Relaxed point defects in Ge4TeSe3 (Pmn21)

Each is one defect in a periodic cell, named by the atoms that it adds and removes. Nearby atoms may have rearranged, and its site needn't be the most stable one. Unless it was free, the lattice is the bulk crystal's, which may come from another functional.

One Se vacancy (Ge32Se23Te8, charge +2), loosely relaxed in r2SCAN+rVV10:
63
Lattice="0 0 -11.6452 11.4305 0 -5.8226 0 -11.6346 -5.8226" pbc="T T T"
Ge 8.388 -10.011 -20.591
Te 11.364 -10.206 -20.239
Ge 5.817 -10.211 -17.685
Ge 8.568 -7.491 -17.62
Se 8.406 -10.027 -17.377
Se 11.353 -7.241 -17.384
Se 2.718 -10.041 -17.314
Te 5.466 -7.213 -17.325
Se 8.503 -4.224 -17.346
Se 11.388 -1.321 -17.312
Ge 8.357 -10.056 -14.799
Ge 8.459 -4.161 -14.761
Ge 2.839 -10.078 -14.743
Ge 2.912 -4.123 -14.742
Ge 5.813 -1.259 -14.592
Te 11.33 -10.23 -14.468
Se 8.385 -7.414 -14.461
Ge 5.821 -7.039 -14.529
Se 5.66 -10.279 -14.439
Se 5.763 -4.405 -14.412
Se 8.513 -1.546 -14.431
Se 2.804 -7.442 -14.324
Ge 0.271 -7.25 -14.328
Ge 5.865 -10.243 -11.862
Ge 8.578 -7.518 -11.941
Ge 2.805 -1.653 -11.869
Ge 8.606 -1.64 -11.858
Ge 2.876 -7.517 -11.787
Ge 5.9 -4.356 -11.836
Ge 0.23 -10.454 -11.687
Ge 0.222 -4.547 -11.62
Te 5.622 -1.384 -11.553
Se 2.763 -10.073 -11.494
Se 8.422 -10.056 -11.542
Te 5.757 -7.209 -11.509
Se 2.776 -4.234 -11.507
Se 8.467 -4.185 -11.547
Se 11.35 -1.551 -11.526
Ge 8.477 -4.171 -8.96
Ge 2.843 -10.043 -8.905
Ge 0.199 -7.317 -8.893
Ge 2.924 -4.162 -8.932
Ge 0.064 -1.448 -8.928
Ge 5.748 -1.261 -8.8
Ge 5.896 -7.043 -8.688
Se 5.681 -10.254 -8.62
Se 2.748 -7.432 -8.563
Te 0.014 -4.367 -8.603
Se 5.797 -4.416 -8.559
Se 2.869 -1.561 -8.614
Se 8.551 -1.566 -8.593
Se 8.431 -7.389 -8.528
Ge 2.708 -7.476 -5.983
Ge 5.926 -4.358 -6.002
Ge 8.657 -1.662 -6.038
Ge 2.894 -1.589 -6.034
Ge 0.127 -10.412 -5.832
Ge 0.279 -4.204 -5.848
Se 2.819 -4.127 -5.685
Te 5.685 -1.401 -5.728
Ge 0.014 -1.506 -3.115
Se 2.797 -1.554 -2.78
Te 0.016 -4.423 -2.738

One Se vacancy (Ge32Se23Te8, charge -2), relaxed in r2SCAN+rVV10:
63
Lattice="0 0 -11.6452 11.4305 0 -5.8226 0 -11.6346 -5.8226" pbc="T T T"
Ge 8.536 -10.05 -20.61
Ge 11.227 -7.265 -20.577
Ge 5.75 -10.199 -17.765
Ge 8.65 -7.494 -17.666
Ge 3.145 -10.171 -17.359
Te 5.518 -7.251 -17.363
Se 8.378 -10.075 -17.3
Se 11.179 -7.383 -17.322
Se 8.416 -4.278 -17.331
Se 11.343 -1.667 -17.294
Ge 2.954 -10.034 -14.815
Ge 11.16 -7.379 -14.765
Ge 11.335 -1.512 -14.767
Ge 8.492 -10.036 -14.723
Ge 8.413 -4.228 -14.748
Ge 2.805 -4.073 -14.674
Te 0.111 -10.224 -14.644
Ge 5.425 -7.07 -14.602
Ge 5.578 -1.292 -14.604
Se 5.777 -10.263 -14.372
Se 8.56 -7.45 -14.387
Se 2.875 -7.347 -14.428
Te 11.338 -4.463 -14.422
Se 5.626 -4.416 -14.394
Se 8.542 -1.644 -14.421
Ge 5.896 -10.194 -11.813
Ge 8.706 -7.477 -11.79
Ge 2.791 -7.432 -11.835
Ge 5.799 -4.377 -11.819
Ge 8.687 -1.676 -11.844
Ge 2.837 -1.189 -11.844
Ge 0.101 -10.211 -11.72
Ge 0.236 -4.338 -11.567
Se 2.681 -10.06 -11.517
Se 8.478 -10.051 -11.529
Te 5.589 -7.21 -11.537
Se 11.291 -7.14 -11.495
Se 8.425 -4.242 -11.505
Se 11.255 -1.371 -11.511
Te 5.618 -1.344 -11.506
Se 2.756 -4.331 -11.429
Ge 11.264 -1.375 -8.97
Ge 2.803 -10.018 -8.941
Ge 2.837 -4.243 -8.925
Ge 8.448 -4.201 -8.921
Ge 5.462 -7.088 -8.767
Ge 5.589 -1.253 -8.75
Se 2.866 -7.406 -8.658
Se 5.819 -10.251 -8.629
Se 8.58 -7.449 -8.612
Se 5.641 -4.444 -8.575
Te 11.335 -4.387 -8.57
Se 2.868 -1.595 -8.596
Se 8.564 -1.613 -8.571
Te 0.019 -10.246 -8.437
Ge 2.781 -7.669 -6.096
Ge 5.8 -4.384 -6
Ge 8.746 -1.714 -5.965
Ge 2.757 -1.596 -6.019
Ge 0.13 -4.52 -5.799
Te 5.581 -1.404 -5.687
Se 2.709 -4.183 -5.589
Se 2.875 -1.44 -2.773

One Se vacancy (Ge32Se23Te8, charge +1, atomic moments summing to 0.5 μB), loosely relaxed in r2SCAN+rVV10:
63
Lattice="0 0 -11.6452 11.4305 0 -5.8226 0 -11.6346 -5.8226" pbc="T T T"
Ge 8.46 -10.01 -20.584
Ge 11.37 -7.242 -20.331
Te 11.424 -10.224 -20.232
Ge 5.865 -10.207 -17.666
Ge 8.646 -7.476 -17.626
Se 11.406 -7.224 -17.428
Se 2.757 -10.043 -17.33
Se 8.477 -10.017 -17.347
Te 5.482 -7.215 -17.336
Se 8.49 -4.23 -17.34
Se 11.388 -1.278 -17.3
Ge 2.894 -10.025 -14.754
Ge 8.454 -10.036 -14.766
Ge 8.455 -4.181 -14.759
Ge 2.893 -4.141 -14.733
Ge 11.389 -1.432 -14.75
Ge 11.416 -7.268 -14.598
Ge 5.653 -7.057 -14.564
Ge 5.717 -1.259 -14.602
Se 5.719 -10.28 -14.418
Te 11.409 -10.236 -14.445
Se 2.839 -7.431 -14.388
Se 8.484 -7.43 -14.436
Se 5.711 -4.425 -14.414
Te 11.419 -4.364 -14.412
Se 8.523 -1.582 -14.424
Ge 2.842 -7.497 -11.862
Ge 8.66 -7.515 -11.92
Ge 8.629 -1.65 -11.853
Ge 5.896 -10.223 -11.846
Ge 5.887 -4.377 -11.836
Ge 2.812 -1.664 -11.834
Ge 0.214 -10.457 -11.685
Ge 0.198 -4.589 -11.631
Se 2.77 -10.055 -11.512
Se 8.471 -10.051 -11.522
Te 5.79 -7.196 -11.519
Se 2.773 -4.245 -11.495
Se 8.479 -4.191 -11.532
Se 11.365 -1.547 -11.489
Te 5.639 -1.382 -11.538
Ge 8.477 -4.187 -8.956
Ge 2.902 -9.996 -8.929
Ge 2.919 -4.167 -8.914
Ge 11.4 -1.467 -8.909
Ge 5.718 -7.061 -8.753
Ge 5.717 -1.27 -8.788
Se 5.728 -10.254 -8.593
Se 2.886 -7.404 -8.598
Se 5.728 -4.44 -8.569
Te 11.408 -4.402 -8.562
Se 2.88 -1.572 -8.604
Se 8.561 -1.592 -8.581
Se 8.552 -7.407 -8.527
Ge 2.68 -7.481 -6.049
Ge 5.892 -4.383 -6.007
Ge 8.665 -1.666 -6.02
Ge 2.874 -1.605 -6.036
Ge 0.161 -10.337 -5.832
Ge 0.252 -4.27 -5.844
Se 2.801 -4.15 -5.67
Te 5.684 -1.399 -5.714
Se 2.838 -1.569 -2.751

One Se vacancy (Ge32Se23Te8, charge -1, atomic moments summing to 0.7 μB), loosely relaxed in r2SCAN+rVV10:
63
Lattice="0 0 -11.6452 11.4305 0 -5.8226 0 -11.6346 -5.8226" pbc="T T T"
Ge 8.523 -10.042 -20.591
Ge 11.289 -7.241 -20.581
Ge 5.711 -10.295 -17.771
Ge 8.601 -7.477 -17.664
Ge 3.13 -10.159 -17.347
Se 8.298 -10.067 -17.286
Se 11.142 -7.387 -17.334
Te 5.473 -7.206 -17.34
Se 8.42 -4.288 -17.338
Se 11.348 -1.643 -17.311
Ge 2.948 -10.021 -14.793
Ge 11.176 -7.367 -14.79
Ge 11.347 -1.496 -14.768
Te 0.13 -10.232 -14.66
Ge 8.467 -10.046 -14.724
Ge 8.434 -4.232 -14.75
Ge 2.793 -4.109 -14.7
Ge 5.433 -7.026 -14.596
Ge 5.615 -1.307 -14.588
Se 8.543 -7.46 -14.378
Se 2.856 -7.342 -14.399
Te 11.368 -4.464 -14.445
Se 5.662 -4.423 -14.386
Se 8.539 -1.644 -14.419
Se 5.779 -10.292 -14.349
Ge 8.688 -1.691 -11.851
Ge 2.824 -1.249 -11.89
Ge 5.896 -10.216 -11.795
Ge 2.777 -7.454 -11.815
Ge 8.711 -7.504 -11.798
Ge 5.825 -4.413 -11.82
Ge 0.084 -10.2 -11.728
Ge 0.252 -4.285 -11.587
Se 8.461 -10.078 -11.512
Se 2.654 -10.032 -11.509
Te 5.589 -7.218 -11.503
Se 11.345 -7.139 -11.504
Se 8.428 -4.259 -11.505
Se 2.788 -4.187 -11.456
Te 5.604 -1.379 -11.495
Se 11.253 -1.36 -11.525
Ge 11.279 -1.356 -8.983
Ge 2.773 -9.986 -8.913
Ge 2.834 -4.179 -8.94
Ge 8.45 -4.215 -8.922
Ge 5.55 -7.077 -8.738
Ge 5.611 -1.252 -8.726
Se 5.83 -10.279 -8.614
Se 2.865 -7.391 -8.642
Se 8.549 -7.444 -8.601
Se 5.691 -4.448 -8.573
Te 11.365 -4.383 -8.577
Se 2.859 -1.572 -8.571
Se 8.565 -1.623 -8.578
Te 0.006 -10.236 -8.444
Ge 2.743 -7.669 -6.135
Ge 5.822 -4.398 -6.012
Ge 8.73 -1.72 -5.986
Ge 2.743 -1.623 -6
Ge 0.124 -4.523 -5.826
Te 5.588 -1.393 -5.677
Se 2.699 -4.208 -5.622
Se 2.873 -1.482 -2.781

One Se vacancy (Ge32Se23Te8, charge -3, atomic moments summing to 0.6 μB), relaxed in r2SCAN+rVV10:
63
Lattice="0 0 -11.6452 11.4305 0 -5.8226 0 -11.6346 -5.8226" pbc="T T T"
Ge 8.49 -10.024 -20.587
Ge 11.417 -7.299 -20.578
Te 11.422 -10.222 -20.395
Ge 5.437 -10.218 -17.73
Ge 8.666 -7.538 -17.619
Ge 2.879 -10.21 -17.406
Te 5.613 -7.251 -17.353
Se 8.506 -10.057 -17.312
Se 11.326 -7.322 -17.31
Se 8.436 -4.241 -17.324
Se 11.35 -1.624 -17.308
Ge 2.864 -10.067 -14.851
Ge 8.504 -10.024 -14.784
Ge 11.359 -7.347 -14.782
Ge 8.441 -4.213 -14.752
Ge 11.399 -1.479 -14.791
Ge 2.822 -4.107 -14.68
Ge 5.59 -7.115 -14.614
Ge 5.64 -1.258 -14.618
Se 5.719 -10.248 -14.408
Se 2.82 -7.381 -14.424
Se 8.521 -7.416 -14.392
Se 5.672 -4.459 -14.388
Te 11.362 -4.43 -14.413
Se 8.495 -1.607 -14.419
Te 11.394 -10.224 -14.316
Ge 2.743 -1.254 -11.85
Ge 5.827 -10.194 -11.836
Ge 2.74 -7.507 -11.836
Ge 8.668 -7.495 -11.819
Ge 5.817 -4.39 -11.823
Ge 8.657 -1.612 -11.842
Ge 0.043 -10.243 -11.627
Ge 0.235 -4.367 -11.576
Se 2.711 -10.06 -11.483
Se 8.445 -10.028 -11.524
Te 5.63 -7.217 -11.52
Se 11.388 -7.164 -11.485
Se 2.755 -4.294 -11.456
Se 8.446 -4.2 -11.513
Te 5.6 -1.373 -11.516
Se 11.284 -1.347 -11.5
Ge 11.349 -1.373 -8.962
Ge 2.803 -9.995 -8.873
Ge 2.845 -4.212 -8.948
Ge 8.46 -4.205 -8.943
Ge 5.63 -7.113 -8.776
Ge 5.659 -1.23 -8.788
Se 5.699 -10.262 -8.62
Se 2.814 -7.401 -8.614
Se 8.511 -7.428 -8.561
Se 5.669 -4.462 -8.571
Te 11.369 -4.369 -8.577
Se 2.831 -1.58 -8.601
Se 8.53 -1.61 -8.578
Ge 2.761 -7.692 -6.046
Ge 5.81 -4.404 -6.006
Ge 8.71 -1.677 -5.99
Ge 2.74 -1.602 -6.011
Ge 0.164 -4.581 -5.8
Te 5.589 -1.409 -5.7
Se 2.736 -4.193 -5.606
Se 2.804 -1.465 -2.774

One Te vacancy (Ge32Se24Te7, charge +2), loosely relaxed in r2SCAN+rVV10:
63
Lattice="0 0 -11.6452 11.4305 0 -5.8226 0 -11.6346 -5.8226" pbc="T T T"
Ge 11.398 -7.301 -20.696
Ge 8.489 -9.992 -20.65
Ge 8.652 -7.427 -17.66
Ge 5.956 -10.211 -17.644
Te 5.632 -7.208 -17.365
Se 2.777 -10.072 -17.312
Se 8.518 -9.99 -17.26
Se 8.497 -4.205 -17.347
Se 11.42 -1.335 -17.265
Se 11.379 -7.149 -17.237
Ge 8.46 -4.164 -14.769
Ge 2.905 -9.993 -14.7
Ge 8.429 -9.92 -14.714
Ge 11.42 -7.249 -14.722
Ge 2.927 -4.178 -14.736
Ge 5.683 -7.039 -14.61
Ge 5.78 -1.297 -14.613
Se 5.513 -10.257 -14.42
Te 11.411 -10.198 -14.395
Se 2.861 -7.398 -14.426
Se 8.514 -7.363 -14.406
Se 5.722 -4.4 -14.419
Te 11.422 -4.192 -14.395
Se 8.535 -1.577 -14.413
Ge 2.815 -7.467 -11.855
Ge 2.819 -1.689 -11.876
Ge 5.811 -10.218 -11.8
Ge 8.611 -7.442 -11.84
Ge 5.885 -4.384 -11.837
Ge 8.625 -1.657 -11.841
Ge 0.196 -10.495 -11.567
Se 8.411 -10.021 -11.562
Ge 0.196 -4.584 -11.597
Te 5.646 -1.379 -11.551
Se 2.743 -10.075 -11.465
Te 5.634 -7.199 -11.524
Se 11.361 -7.115 -11.545
Se 2.776 -4.261 -11.506
Se 8.481 -4.201 -11.527
Se 11.397 -1.407 -11.448
Ge 2.891 -9.975 -8.921
Ge 2.935 -4.201 -8.934
Ge 8.453 -4.177 -8.947
Ge 11.412 -1.533 -8.936
Ge 0.044 -1.417 -8.874
Ge 5.76 -7.034 -8.777
Ge 5.673 -1.295 -8.805
Se 5.95 -10.25 -8.605
Se 2.804 -7.418 -8.601
Se 8.519 -7.4 -8.608
Te 11.402 -4.556 -8.591
Se 5.725 -4.423 -8.58
Se 2.902 -1.624 -8.603
Se 8.57 -1.584 -8.593
Ge 2.821 -7.492 -6.018
Ge 5.903 -4.395 -5.997
Ge 2.885 -1.695 -6.016
Ge 8.686 -1.653 -6.035
Ge 0.216 -4.532 -5.812
Ge 0.204 -10.398 -5.719
Se 2.794 -4.251 -5.667
Te 5.687 -1.387 -5.724
Se 2.818 -1.593 -2.787

One Te vacancy (Ge32Se24Te7, charge -2), loosely relaxed in r2SCAN+rVV10:
63
Lattice="0 0 -11.6452 11.4305 0 -5.8226 0 -11.6346 -5.8226" pbc="T T T"
Ge 8.755 -10.059 -20.559
Ge 11.403 -10.141 -20.469
Ge 5.863 -10.282 -17.689
Ge 8.677 -7.516 -17.68
Se 11.413 -1.472 -17.488
Se 2.775 -10.124 -17.363
Se 8.491 -10.08 -17.384
Te 5.658 -7.252 -17.332
Se 11.355 -7.214 -17.29
Se 8.52 -4.23 -17.321
Ge 8.477 -10.13 -14.786
Ge 2.664 -10.027 -14.768
Ge 0.049 -7.54 -14.773
Ge 11.382 -7.193 -14.726
Ge 2.853 -4.211 -14.744
Ge 8.512 -4.136 -14.724
Ge 5.749 -7.119 -14.57
Ge 5.814 -1.294 -14.56
Se 5.746 -10.286 -14.363
Te 11.419 -10.23 -14.432
Se 8.535 -7.463 -14.358
Se 2.806 -7.413 -14.402
Se 5.71 -4.464 -14.383
Te 11.421 -4.306 -14.405
Se 8.495 -1.527 -14.422
Ge 0.143 -10.565 -12.063
Ge 2.764 -1.729 -11.887
Ge 8.683 -1.613 -11.851
Ge 5.94 -10.27 -11.809
Ge 2.781 -7.562 -11.822
Ge 8.688 -7.501 -11.791
Ge 5.897 -4.429 -11.819
Ge 0.177 -4.637 -11.664
Se 2.691 -10.136 -11.521
Se 8.557 -10.048 -11.507
Te 5.619 -7.271 -11.511
Se 11.395 -7.261 -11.463
Se 2.77 -4.299 -11.472
Se 8.498 -4.203 -11.518
Te 5.624 -1.427 -11.51
Se 11.374 -1.369 -11.522
Ge 2.851 -10.112 -8.929
Ge 2.885 -4.169 -8.896
Ge 8.51 -4.216 -8.937
Ge 5.735 -7.156 -8.756
Ge 11.346 -1.498 -8.736
Ge 5.542 -1.286 -8.7
Se 5.701 -10.311 -8.568
Se 2.855 -7.451 -8.596
Se 8.542 -7.406 -8.566
Te 11.393 -4.45 -8.583
Se 2.931 -1.587 -8.566
Se 8.595 -1.617 -8.573
Se 5.715 -4.479 -8.545
Ge 2.84 -7.576 -6.048
Ge 5.906 -4.415 -5.987
Ge 2.862 -1.689 -6.008
Ge 8.777 -1.668 -6.014
Ge 0.176 -10.57 -5.809
Ge 0.188 -4.596 -5.821
Se 2.773 -4.284 -5.67
Te 5.702 -1.434 -5.689
Se 2.797 -1.63 -2.77

One Te vacancy (Ge32Se24Te7, charge +1, atomic moments summing to 0.5 μB), loosely relaxed in r2SCAN+rVV10:
63
Lattice="0 0 -11.6452 11.4305 0 -5.8226 0 -11.6346 -5.8226" pbc="T T T"
Ge 11.389 -7.352 -20.68
Ge 8.523 -10.009 -20.646
Ge 5.938 -10.223 -17.646
Ge 8.667 -7.443 -17.65
Te 5.651 -7.217 -17.358
Se 2.793 -10.064 -17.278
Se 8.506 -10.009 -17.284
Se 8.501 -4.209 -17.344
Se 11.379 -7.149 -17.247
Se 11.408 -1.343 -17.248
Ge 8.471 -4.162 -14.762
Ge 2.859 -10.006 -14.726
Ge 8.446 -9.95 -14.724
Ge 11.42 -7.243 -14.716
Ge 2.903 -4.182 -14.743
Ge 5.683 -7.049 -14.602
Ge 5.765 -1.288 -14.617
Se 5.552 -10.27 -14.416
Se 2.858 -7.415 -14.42
Se 8.523 -7.37 -14.396
Se 5.72 -4.406 -14.409
Te 11.427 -4.208 -14.413
Se 8.555 -1.568 -14.418
Ge 2.823 -7.485 -11.851
Ge 2.82 -1.686 -11.862
Ge 5.819 -10.223 -11.814
Ge 8.634 -7.461 -11.829
Ge 5.885 -4.384 -11.832
Ge 8.649 -1.655 -11.843
Ge 0.143 -10.426 -11.642
Se 8.434 -10.035 -11.561
Ge 0.192 -4.58 -11.623
Te 5.644 -1.376 -11.55
Se 2.746 -10.058 -11.488
Te 5.635 -7.188 -11.524
Se 11.364 -7.126 -11.545
Se 2.776 -4.254 -11.502
Se 8.487 -4.205 -11.524
Se 11.374 -1.391 -11.472
Ge 11.392 -1.489 -8.96
Ge 2.881 -9.978 -8.949
Ge 2.909 -4.193 -8.93
Ge 8.472 -4.193 -8.944
Ge 0.036 -1.315 -8.902
Ge 5.742 -7.051 -8.764
Ge 5.674 -1.276 -8.805
Se 5.951 -10.265 -8.593
Te 0.004 -10.216 -8.633
Se 2.824 -7.414 -8.596
Se 8.526 -7.414 -8.577
Te 11.404 -4.552 -8.592
Se 5.731 -4.432 -8.574
Se 2.881 -1.606 -8.6
Se 8.569 -1.581 -8.584
Ge 2.833 -7.494 -6.02
Ge 5.897 -4.406 -6.001
Ge 2.861 -1.676 -6.015
Ge 8.695 -1.659 -6.016
Ge 0.204 -4.533 -5.822
Se 2.79 -4.239 -5.674
Te 5.673 -1.395 -5.72
Ge 0.183 -10.368 -5.588
Se 2.837 -1.579 -2.78

One Te vacancy (Ge32Se24Te7, charge -3, atomic moments summing to 0.6 μB), loosely relaxed in r2SCAN+rVV10:
63
Lattice="0 0 -11.6452 11.4305 0 -5.8226 0 -11.6346 -5.8226" pbc="T T T"
Ge 8.812 -10.076 -20.561
Ge 11.406 -10.177 -20.418
Ge 5.87 -10.281 -17.679
Ge 8.691 -7.506 -17.671
Se 11.405 -1.477 -17.472
Se 2.758 -10.117 -17.357
Se 8.501 -10.069 -17.383
Te 5.642 -7.244 -17.343
Se 11.353 -7.213 -17.295
Se 8.521 -4.22 -17.327
Ge 8.523 -10.1 -14.768
Ge 2.624 -10.044 -14.77
Ge 0.028 -7.603 -14.766
Ge 11.364 -7.222 -14.707
Ge 2.848 -4.209 -14.736
Ge 8.523 -4.141 -14.731
Ge 5.703 -7.147 -14.584
Ge 5.802 -1.289 -14.553
Se 5.732 -10.287 -14.359
Te 11.419 -10.213 -14.431
Se 2.843 -7.403 -14.404
Se 8.551 -7.44 -14.382
Se 5.7 -4.476 -14.385
Te 11.421 -4.3 -14.418
Se 8.49 -1.547 -14.419
Ge 0.107 -10.516 -12.007
Ge 2.759 -1.716 -11.886
Ge 8.704 -1.631 -11.85
Ge 5.93 -10.271 -11.819
Ge 2.807 -7.553 -11.831
Ge 8.71 -7.516 -11.817
Ge 5.895 -4.431 -11.82
Ge 0.166 -4.628 -11.672
Se 2.717 -10.107 -11.536
Se 8.556 -10.058 -11.524
Te 5.642 -7.262 -11.512
Se 11.388 -7.266 -11.496
Se 2.766 -4.288 -11.475
Se 8.498 -4.22 -11.516
Te 5.62 -1.425 -11.501
Se 11.354 -1.396 -11.538
Ge 2.835 -10.088 -8.949
Ge 2.88 -4.174 -8.903
Ge 8.533 -4.212 -8.926
Ge 5.748 -7.173 -8.765
Ge 11.348 -1.494 -8.769
Ge 5.55 -1.275 -8.699
Se 5.716 -10.31 -8.552
Se 2.853 -7.439 -8.598
Se 8.559 -7.411 -8.572
Se 5.714 -4.495 -8.554
Te 11.39 -4.448 -8.589
Se 2.932 -1.59 -8.565
Se 8.595 -1.603 -8.576
Ge 2.813 -7.571 -6.049
Ge 5.909 -4.417 -5.997
Ge 2.838 -1.686 -6.008
Ge 8.795 -1.648 -6.016
Ge 0.182 -4.611 -5.831
Ge 0.157 -10.564 -5.735
Se 2.772 -4.279 -5.666
Te 5.684 -1.432 -5.682
Se 2.81 -1.62 -2.769

One Ge vacancy (Ge31Se24Te8, charge -2), relaxed in r2SCAN+rVV10:
63
Lattice="0 0 -11.6452 11.4305 0 -5.8226 0 -11.6346 -5.8226" pbc="T T T"
Ge 8.512 -10.01 -20.585
Ge 11.405 -7.3 -20.583
Te 11.417 -10.208 -20.384
Ge 5.668 -10.187 -17.616
Ge 8.727 -7.509 -17.632
Se 2.897 -10.039 -17.322
Se 8.543 -10.036 -17.337
Se 11.391 -7.261 -17.308
Te 5.694 -7.2 -17.341
Se 8.483 -4.224 -17.332
Se 11.355 -1.615 -17.318
Ge 2.887 -10.008 -14.777
Ge 8.564 -10.006 -14.782
Ge 11.398 -7.323 -14.778
Ge 8.488 -4.187 -14.757
Ge 11.395 -1.459 -14.807
Ge 2.87 -4.159 -14.74
Ge 5.7 -7.1 -14.601
Ge 5.697 -1.232 -14.6
Se 5.76 -10.253 -14.424
Se 2.865 -7.401 -14.407
Se 8.569 -7.389 -14.416
Se 5.727 -4.459 -14.382
Te 11.405 -4.407 -14.427
Se 8.546 -1.582 -14.42
Ge 5.91 -10.184 -11.845
Ge 2.777 -7.508 -11.836
Ge 8.694 -7.489 -11.832
Ge 5.906 -4.393 -11.818
Ge 2.781 -1.636 -11.834
Ge 8.701 -1.607 -11.842
Ge 0.054 -10.28 -11.626
Ge 0.172 -4.395 -11.604
Se 2.748 -10.036 -11.501
Se 8.501 -10.022 -11.535
Te 5.66 -7.203 -11.52
Se 11.399 -7.168 -11.489
Se 2.782 -4.21 -11.478
Se 8.513 -4.193 -11.516
Te 5.619 -1.385 -11.52
Se 11.331 -1.326 -11.498
Ge 11.377 -1.368 -8.95
Ge 2.828 -10.007 -8.933
Ge 2.893 -4.17 -8.906
Ge 8.509 -4.185 -8.939
Ge 5.691 -7.103 -8.773
Ge 5.72 -1.239 -8.781
Se 5.71 -10.252 -8.558
Se 2.87 -7.412 -8.576
Se 8.552 -7.404 -8.574
Se 5.707 -4.45 -8.574
Te 11.406 -4.372 -8.596
Se 2.872 -1.584 -8.583
Se 8.56 -1.594 -8.589
Te 0 -10.208 -8.52
Ge 2.85 -7.535 -5.997
Ge 5.854 -4.373 -6.009
Ge 8.748 -1.662 -5.996
Ge 2.799 -1.62 -6.016
Ge 0.163 -4.599 -5.818
Se 2.769 -4.202 -5.655
Te 5.634 -1.376 -5.694
Se 2.849 -1.571 -2.756

One interstitial Se atom (Ge32Se25Te8, charge -2), relaxed in r2SCAN+rVV10:
65
Lattice="0 0 -11.6452 11.4305 0 -5.8226 0 -11.6346 -5.8226" pbc="T T T"
Ge 8.492 -9.978 -20.565
Te 11.357 -10.115 -20.2
Ge 5.914 -10.208 -17.61
Ge 8.649 -7.386 -17.616
Se 8.489 -9.983 -17.353
Te 5.479 -7.256 -17.373
Se 11.269 -7.146 -17.362
Se 8.396 -4.188 -17.376
Se 11.388 -1.436 -17.279
Se 2.818 -10.497 -16.923
Ge 2.896 -4.002 -15.085
Ge 0.6 -7.271 -14.89
Ge 8.451 -9.992 -14.772
Ge 8.406 -4.222 -14.804
Ge 5.683 -7.203 -14.556
Ge 5.866 -1.314 -14.567
Se 8.39 -7.392 -14.466
Te 11.314 -4.321 -14.489
Ge 2.965 -10.334 -14.415
Se 5.707 -10.285 -14.366
Se 5.652 -4.45 -14.445
Se 8.45 -1.552 -14.409
Te 11.316 -10.132 -14.32
Se 3.009 -7.714 -13.964
Ge 8.572 -7.491 -11.91
Ge 5.82 -4.38 -11.884
Ge 5.858 -10.161 -11.773
Ge 8.658 -1.654 -11.834
Se 11.012 -7.468 -11.738
Ge 0.138 -4.568 -11.665
Ge 2.798 -1.661 -11.667
Se 8.453 -4.206 -11.555
Ge 0.141 -10.288 -11.507
Se 8.415 -10.054 -11.511
Te 5.592 -7.165 -11.463
Se 2.706 -4.299 -11.545
Te 5.685 -1.407 -11.516
Ge 2.82 -7.417 -11.444
Se 2.723 -9.945 -11.061
Ge 2.813 -4.309 -8.97
Ge 8.487 -4.23 -8.976
Ge 0.041 -7.238 -8.902
Ge 0.164 -1.466 -8.879
Se 2.735 -1.512 -8.845
Ge 5.914 -1.41 -8.756
Ge 5.915 -7.142 -8.719
Se 2.655 -6.863 -8.745
Te 11.383 -4.258 -8.704
Ge 2.845 -10.217 -8.611
Se 8.473 -7.327 -8.582
Se 5.716 -4.403 -8.591
Se 8.449 -1.556 -8.606
Se 5.684 -10.258 -8.529
Ge 2.891 -8.086 -6.523
Ge 2.853 -1.137 -6.298
Ge 5.73 -4.328 -6.033
Ge 8.642 -1.643 -6.017
Se 2.846 -3.512 -5.88
Ge 0.284 -4.966 -5.844
Ge 0.253 -10.524 -5.652
Te 5.694 -1.314 -5.692
Se 0.007 -1.217 -5.681
Se 2.267 -6.261 -4.893
Ge 0.151 -1.396 -3.126
Se 2.724 -1.26 -2.726

One interstitial Se atom (Ge32Se25Te8, charge -1, atomic moments summing to 0.7 μB), loosely relaxed in r2SCAN+rVV10:
65
Lattice="0 0 -11.6452 11.4305 0 -5.8226 0 -11.6346 -5.8226" pbc="T T T"
Ge 8.387 -10 -20.58
Te 11.319 -10.179 -20.124
Ge 5.899 -10.191 -17.647
Ge 8.685 -7.411 -17.648
Se 11.317 -7.136 -17.394
Se 8.462 -9.983 -17.341
Se 8.502 -4.141 -17.327
Se 11.366 -1.431 -17.256
Te 5.761 -7.081 -17.242
Se 2.631 -10.358 -16.948
Ge 0.506 -7.295 -14.999
Ge 2.927 -4.013 -14.973
Ge 8.379 -10.01 -14.753
Ge 11.376 -7.25 -14.758
Ge 8.49 -4.162 -14.749
Ge 11.414 -1.455 -14.7
Ge 5.704 -1.235 -14.615
Ge 5.734 -7.057 -14.461
Te 11.421 -4.371 -14.482
Se 5.648 -10.268 -14.428
Ge 2.803 -10.225 -14.427
Se 8.371 -7.421 -14.443
Se 5.762 -4.392 -14.351
Se 8.553 -1.56 -14.387
Te 11.321 -10.184 -14.309
Se 2.976 -7.638 -13.981
Ge 8.497 -7.488 -11.898
Ge 5.808 -10.141 -11.843
Se 10.913 -7.455 -11.761
Ge 5.887 -4.327 -11.804
Ge 2.797 -1.685 -11.775
Ge 8.694 -1.635 -11.815
Ge 0.138 -4.579 -11.712
Se 2.735 -4.276 -11.57
Ge 0.087 -10.371 -11.518
Se 8.357 -10.034 -11.531
Ge 2.767 -7.472 -11.494
Se 8.499 -4.174 -11.524
Te 5.656 -1.337 -11.55
Se 11.396 -1.299 -11.461
Te 5.532 -7.128 -11.395
Se 2.684 -9.975 -11.22
Ge 2.838 -4.294 -9.015
Ge 8.503 -4.171 -8.938
Se 2.879 -1.566 -8.764
Ge 5.704 -1.278 -8.813
Ge 2.733 -9.942 -8.743
Se 2.544 -7.185 -8.728
Ge 5.911 -7.079 -8.653
Se 5.712 -10.263 -8.585
Se 8.454 -7.367 -8.588
Se 8.536 -1.569 -8.585
Se 5.789 -4.428 -8.53
Ge 3.349 -8.147 -6.479
Ge 2.889 -1.267 -6.229
Ge 5.856 -4.259 -5.994
Ge 8.687 -1.61 -6.023
Ge 0.389 -4.981 -5.891
Se 2.94 -3.649 -5.832
Ge 0.082 -10.481 -5.662
Te 5.702 -1.267 -5.721
Se 2.273 -6.482 -4.993
Ge 0.047 -1.462 -3.106
Te 0.021 -4.361 -2.898
Se 2.824 -1.439 -2.746
